Relaxed surfaces of ThSc11N12 (P4/mmm)

Miller indices refer to the conventional cell with roughly a = 4.6 Å, c = 13.7 Å. A slab's termination, or an adsorbate's site, needn't be the most stable one. Unless it was free, the lattice is the bulk crystal's, which may come from another functional.

A (001) slab with N2ScTh beyond the crystal's formula (N14Sc12Th2), relaxed in r2SCAN:
28
Lattice="4.5899 0 0 0 4.5899 0 0 0 29.3647" pbc="T T F"
Th 0 0 7.622
N 2.295 0 8.01
N 0 2.295 8.01
Sc 2.295 2.295 8.187
N 0 0 10.148
N 2.295 2.295 10.215
Sc 2.295 0 10.286
Sc 0 2.295 10.286
N 2.295 0 12.444
N 0 2.295 12.444
Sc 0 0 12.479
Sc 2.295 2.295 12.497
N 0 0 14.682
Sc 2.295 0 14.682
Sc 0 2.295 14.682
N 2.295 2.295 14.682
Sc 0 0 16.886
N 2.295 0 16.921
N 0 2.295 16.921
Sc 2.295 2.295 16.867
Sc 2.295 0 19.079
Sc 0 2.295 19.079
N 2.295 2.295 19.149
N 0 0 19.216
Sc 2.295 2.295 21.178
N 2.295 0 21.355
N 0 2.295 21.355
Th 0 0 21.743

A (001) slab with N2Sc2Th2 beyond the crystal's formula (N50Sc46Th6), relaxed in r2SCAN:
102
Lattice="6.491 0 0 0 6.491 0 0 0 43.1095" pbc="T T F"
Th 0 0 7.395
Th 3.246 3.246 7.566
N 1.603 1.603 7.987
N 4.888 1.603 7.987
N 1.603 4.888 7.987
N 4.888 4.888 7.987
Sc 3.246 0 8.166
Sc 0 3.246 8.166
N 3.246 3.246 10.146
N 3.246 0 10.204
N 0 3.246 10.204
Sc 1.677 1.677 10.266
Sc 4.814 1.677 10.266
Sc 1.677 4.814 10.266
Sc 4.814 4.814 10.266
N 1.619 1.619 12.428
N 4.872 1.619 12.428
N 1.619 4.872 12.428
N 4.872 4.872 12.428
Sc 3.246 0 12.49
Sc 0 3.246 12.49
Sc 3.246 3.246 12.508
Sc 0 0 12.564
N 0 0 14.667
N 3.246 0 14.686
Sc 1.628 1.628 14.699
Sc 4.863 1.628 14.699
N 0 3.246 14.686
N 3.246 3.246 14.669
Sc 1.628 4.863 14.699
Sc 4.863 4.863 14.699
Sc 0 0 16.892
Sc 3.246 0 16.906
N 1.623 1.623 16.92
N 4.868 1.623 16.92
Sc 0 3.246 16.906
Sc 3.246 3.246 16.892
N 1.623 4.868 16.92
N 4.868 4.868 16.92
N 0 0 19.094
Sc 1.623 1.623 19.084
Sc 4.868 1.623 19.084
N 3.246 3.246 19.095
Sc 1.623 4.868 19.084
Sc 4.868 4.868 19.084
N 3.246 0 19.203
N 0 3.246 19.203
Th 0 0 21.555
Sc 3.246 0 21.555
N 1.623 1.623 21.555
N 4.868 1.623 21.555
Sc 0 3.246 21.555
Th 3.246 3.246 21.555
N 1.623 4.868 21.555
N 4.868 4.868 21.555
N 3.246 0 23.906
N 0 3.246 23.906
N 0 0 24.016
Sc 1.623 1.623 24.025
Sc 4.868 1.623 24.025
N 3.246 3.246 24.015
Sc 1.623 4.868 24.025
Sc 4.868 4.868 24.025
Sc 0 0 26.217
Sc 3.246 0 26.203
N 1.623 1.623 26.189
N 4.868 1.623 26.189
Sc 0 3.246 26.203
Sc 3.246 3.246 26.217
N 1.623 4.868 26.189
N 4.868 4.868 26.189
N 0 0 28.442
N 3.246 0 28.423
Sc 1.628 1.628 28.41
Sc 4.863 1.628 28.41
N 0 3.246 28.423
N 3.246 3.246 28.44
Sc 1.628 4.863 28.41
Sc 4.863 4.863 28.41
Sc 0 0 30.546
Sc 3.246 0 30.62
Sc 0 3.246 30.62
Sc 3.246 3.246 30.601
N 1.619 1.619 30.681
N 4.872 1.619 30.681
N 1.619 4.872 30.681
N 4.872 4.872 30.681
Sc 1.677 1.677 32.844
Sc 4.814 1.677 32.844
Sc 1.677 4.814 32.844
Sc 4.814 4.814 32.844
N 3.246 0 32.906
N 0 3.246 32.906
N 3.246 3.246 32.963
Sc 3.246 0 34.944
Sc 0 3.246 34.944
N 1.603 1.603 35.122
N 4.888 1.603 35.122
N 1.603 4.888 35.122
N 4.888 4.888 35.122
Th 3.246 3.246 35.544
Th 0 0 35.715
